Relaxed structures from a DFT study of a single Pt adatom on Pt(110)-(1×2), with missing rows

They can include metastable forms and reference structures, such as a clean host or a free molecule. Learned potentials proposed many of the starting structures, and made any amorphous part.

A clean slab (Pt104), relaxed in r2SCAN+rVV10 with the first 48 atoms held:
104
Lattice="11.1036 0 0 0 15.7028 0 0 0 23.8" pbc="T T F"
Pt 0 0 2
Pt 2.776 0 2
Pt 5.552 0 2
Pt 8.328 0 2
Pt 0 3.926 2
Pt 2.776 3.926 2
Pt 5.552 3.926 2
Pt 8.328 3.926 2
Pt 0 7.851 2
Pt 2.776 7.851 2
Pt 5.552 7.851 2
Pt 8.328 7.851 2
Pt 0 11.777 2
Pt 2.776 11.777 2
Pt 5.552 11.777 2
Pt 8.328 11.777 2
Pt 1.388 1.963 3.388
Pt 4.164 1.963 3.388
Pt 6.94 1.963 3.388
Pt 9.716 1.963 3.388
Pt 1.388 5.889 3.388
Pt 4.164 5.889 3.388
Pt 6.94 5.889 3.388
Pt 9.716 5.889 3.388
Pt 1.388 9.814 3.388
Pt 4.164 9.814 3.388
Pt 6.94 9.814 3.388
Pt 9.716 9.814 3.388
Pt 1.388 13.74 3.388
Pt 4.164 13.74 3.388
Pt 6.94 13.74 3.388
Pt 9.716 13.74 3.388
Pt 0 0 4.776
Pt 2.776 0 4.776
Pt 5.552 0 4.776
Pt 8.328 0 4.776
Pt 0 3.926 4.776
Pt 2.776 3.926 4.776
Pt 5.552 3.926 4.776
Pt 8.328 3.926 4.776
Pt 0 7.851 4.776
Pt 2.776 7.851 4.776
Pt 5.552 7.851 4.776
Pt 8.328 7.851 4.776
Pt 0 11.777 4.776
Pt 2.776 11.777 4.776
Pt 5.552 11.777 4.776
Pt 8.328 11.777 4.776
Pt 1.388 2.046 6.196
Pt 4.164 2.046 6.196
Pt 6.94 2.046 6.196
Pt 9.716 2.046 6.196
Pt 1.388 5.806 6.196
Pt 4.164 5.806 6.196
Pt 6.94 5.806 6.196
Pt 9.716 5.806 6.196
Pt 1.388 9.897 6.196
Pt 4.164 9.897 6.196
Pt 6.94 9.897 6.196
Pt 9.716 9.897 6.196
Pt 1.388 13.657 6.196
Pt 4.164 13.657 6.196
Pt 6.94 13.657 6.196
Pt 9.716 13.657 6.196
Pt 0 0 7.421
Pt 2.776 0 7.421
Pt 5.552 0 7.421
Pt 8.328 0 7.421
Pt 0 7.851 7.421
Pt 2.776 7.851 7.421
Pt 5.552 7.851 7.421
Pt 8.328 7.851 7.421
Pt 0 3.926 7.755
Pt 2.776 3.926 7.755
Pt 5.552 3.926 7.755
Pt 8.328 3.926 7.755
Pt 0 11.777 7.755
Pt 2.776 11.777 7.755
Pt 5.552 11.777 7.755
Pt 8.328 11.777 7.755
Pt 1.388 2.005 8.998
Pt 4.164 2.005 8.998
Pt 6.94 2.005 8.998
Pt 9.716 2.005 8.998
Pt 1.388 5.846 8.998
Pt 4.164 5.846 8.998
Pt 6.94 5.846 8.998
Pt 9.716 5.846 8.998
Pt 1.388 9.856 8.998
Pt 4.164 9.856 8.998
Pt 6.94 9.856 8.998
Pt 9.716 9.856 8.998
Pt 1.388 13.698 8.998
Pt 4.164 13.698 8.998
Pt 6.94 13.698 8.998
Pt 9.716 13.698 8.998
Pt 0 0 10.082
Pt 2.776 0 10.082
Pt 5.552 0 10.082
Pt 8.328 0 10.082
Pt 0 7.851 10.082
Pt 2.776 7.851 10.082
Pt 5.552 7.851 10.082
Pt 8.328 7.851 10.082

A clean slab (Pt104), relaxed in PBEsol with the first 48 atoms held:
104
Lattice="11.0829 0 0 0 15.6736 0 0 0 23.7557" pbc="T T F"
Pt 0 0 1.996
Pt 2.771 0 1.996
Pt 5.542 0 1.996
Pt 8.312 0 1.996
Pt 0 3.918 1.996
Pt 2.771 3.918 1.996
Pt 5.542 3.918 1.996
Pt 8.312 3.918 1.996
Pt 0 7.837 1.996
Pt 2.771 7.837 1.996
Pt 5.542 7.837 1.996
Pt 8.312 7.837 1.996
Pt 0 11.755 1.996
Pt 2.771 11.755 1.996
Pt 5.542 11.755 1.996
Pt 8.312 11.755 1.996
Pt 1.385 1.959 3.382
Pt 4.156 1.959 3.382
Pt 6.927 1.959 3.382
Pt 9.698 1.959 3.382
Pt 1.385 5.878 3.382
Pt 4.156 5.878 3.382
Pt 6.927 5.878 3.382
Pt 9.698 5.878 3.382
Pt 1.385 9.796 3.382
Pt 4.156 9.796 3.382
Pt 6.927 9.796 3.382
Pt 9.698 9.796 3.382
Pt 1.385 13.714 3.382
Pt 4.156 13.714 3.382
Pt 6.927 13.714 3.382
Pt 9.698 13.714 3.382
Pt 0 0 4.767
Pt 2.771 0 4.767
Pt 5.542 0 4.767
Pt 8.312 0 4.767
Pt 0 3.918 4.767
Pt 2.771 3.918 4.767
Pt 5.542 3.918 4.767
Pt 8.312 3.918 4.767
Pt 0 7.837 4.767
Pt 2.771 7.837 4.767
Pt 5.542 7.837 4.767
Pt 8.312 7.837 4.767
Pt 0 11.755 4.767
Pt 2.771 11.755 4.767
Pt 5.542 11.755 4.767
Pt 8.312 11.755 4.767
Pt 1.385 2.034 6.176
Pt 4.156 2.034 6.176
Pt 6.927 2.034 6.176
Pt 9.698 2.034 6.176
Pt 1.385 5.803 6.176
Pt 4.156 5.803 6.176
Pt 6.927 5.803 6.176
Pt 9.698 5.803 6.176
Pt 1.385 9.871 6.176
Pt 4.156 9.871 6.176
Pt 6.927 9.871 6.176
Pt 9.698 9.871 6.176
Pt 1.385 13.64 6.176
Pt 4.156 13.64 6.176
Pt 6.927 13.64 6.176
Pt 9.698 13.64 6.176
Pt 0 0 7.411
Pt 2.771 0 7.411
Pt 5.542 0 7.411
Pt 8.312 0 7.411
Pt 0 7.837 7.411
Pt 2.771 7.837 7.411
Pt 5.542 7.837 7.411
Pt 8.312 7.837 7.411
Pt 0 3.918 7.726
Pt 2.771 3.918 7.726
Pt 5.542 3.918 7.726
Pt 8.312 3.918 7.726
Pt 0 11.755 7.726
Pt 2.771 11.755 7.726
Pt 5.542 11.755 7.726
Pt 8.312 11.755 7.726
Pt 1.385 1.987 8.959
Pt 4.156 1.987 8.959
Pt 6.927 1.987 8.959
Pt 9.698 1.987 8.959
Pt 1.385 5.85 8.959
Pt 4.156 5.85 8.959
Pt 6.927 5.85 8.959
Pt 9.698 5.85 8.959
Pt 1.385 9.823 8.959
Pt 4.156 9.823 8.959
Pt 6.927 9.823 8.959
Pt 9.698 9.823 8.959
Pt 1.385 13.687 8.959
Pt 4.156 13.687 8.959
Pt 6.927 13.687 8.959
Pt 9.698 13.687 8.959
Pt 0 0 10.068
Pt 2.771 0 10.068
Pt 5.542 0 10.068
Pt 8.312 0 10.068
Pt 0 7.837 10.068
Pt 2.771 7.837 10.068
Pt 5.542 7.837 10.068
Pt 8.312 7.837 10.068

A clean slab (Pt104), relaxed in RPBE with the first 48 atoms held:
104
Lattice="11.2939 0 0 0 15.9719 0 0 0 24.2079" pbc="T T F"
Pt 0 0 2.034
Pt 2.824 0 2.034
Pt 5.647 0 2.034
Pt 8.47 0 2.034
Pt 0 3.993 2.034
Pt 2.824 3.993 2.034
Pt 5.647 3.993 2.034
Pt 8.47 3.993 2.034
Pt 0 7.986 2.034
Pt 2.824 7.986 2.034
Pt 5.647 7.986 2.034
Pt 8.47 7.986 2.034
Pt 0 11.979 2.034
Pt 2.824 11.979 2.034
Pt 5.647 11.979 2.034
Pt 8.47 11.979 2.034
Pt 1.412 1.996 3.446
Pt 4.235 1.996 3.446
Pt 7.059 1.996 3.446
Pt 9.882 1.996 3.446
Pt 1.412 5.99 3.446
Pt 4.235 5.99 3.446
Pt 7.059 5.99 3.446
Pt 9.882 5.99 3.446
Pt 1.412 9.982 3.446
Pt 4.235 9.982 3.446
Pt 7.059 9.982 3.446
Pt 9.882 9.982 3.446
Pt 1.412 13.976 3.446
Pt 4.235 13.976 3.446
Pt 7.059 13.976 3.446
Pt 9.882 13.976 3.446
Pt 0 0 4.858
Pt 2.824 0 4.858
Pt 5.647 0 4.858
Pt 8.47 0 4.858
Pt 0 3.993 4.858
Pt 2.824 3.993 4.858
Pt 5.647 3.993 4.858
Pt 8.47 3.993 4.858
Pt 0 7.986 4.858
Pt 2.824 7.986 4.858
Pt 5.647 7.986 4.858
Pt 8.47 7.986 4.858
Pt 0 11.979 4.858
Pt 2.824 11.979 4.858
Pt 5.647 11.979 4.858
Pt 8.47 11.979 4.858
Pt 1.412 2.081 6.3
Pt 4.235 2.081 6.3
Pt 7.059 2.081 6.3
Pt 9.882 2.081 6.3
Pt 1.412 5.905 6.3
Pt 4.235 5.905 6.3
Pt 7.059 5.905 6.3
Pt 9.882 5.905 6.3
Pt 1.412 10.067 6.3
Pt 4.235 10.067 6.3
Pt 7.059 10.067 6.3
Pt 9.882 10.067 6.3
Pt 1.412 13.891 6.3
Pt 4.235 13.891 6.3
Pt 7.059 13.891 6.3
Pt 9.882 13.891 6.3
Pt 0 0 7.546
Pt 2.824 0 7.546
Pt 5.647 0 7.546
Pt 8.47 0 7.546
Pt 0 7.986 7.546
Pt 2.824 7.986 7.546
Pt 5.647 7.986 7.546
Pt 8.47 7.986 7.546
Pt 0 3.993 7.893
Pt 2.824 3.993 7.893
Pt 5.647 3.993 7.893
Pt 8.47 3.993 7.893
Pt 0 11.979 7.893
Pt 2.824 11.979 7.893
Pt 5.647 11.979 7.893
Pt 8.47 11.979 7.893
Pt 1.412 2.025 9.141
Pt 4.235 2.025 9.141
Pt 7.059 2.025 9.141
Pt 9.882 2.025 9.141
Pt 1.412 5.961 9.141
Pt 4.235 5.961 9.141
Pt 7.059 5.961 9.141
Pt 9.882 5.961 9.141
Pt 1.412 10.011 9.141
Pt 4.235 10.011 9.141
Pt 7.059 10.011 9.141
Pt 9.882 10.011 9.141
Pt 1.412 13.947 9.141
Pt 4.235 13.947 9.141
Pt 7.059 13.947 9.141
Pt 9.882 13.947 9.141
Pt 0 0 10.263
Pt 2.824 0 10.263
Pt 5.647 0 10.263
Pt 8.47 0 10.263
Pt 0 7.986 10.263
Pt 2.824 7.986 10.263
Pt 5.647 7.986 10.263
Pt 8.47 7.986 10.263
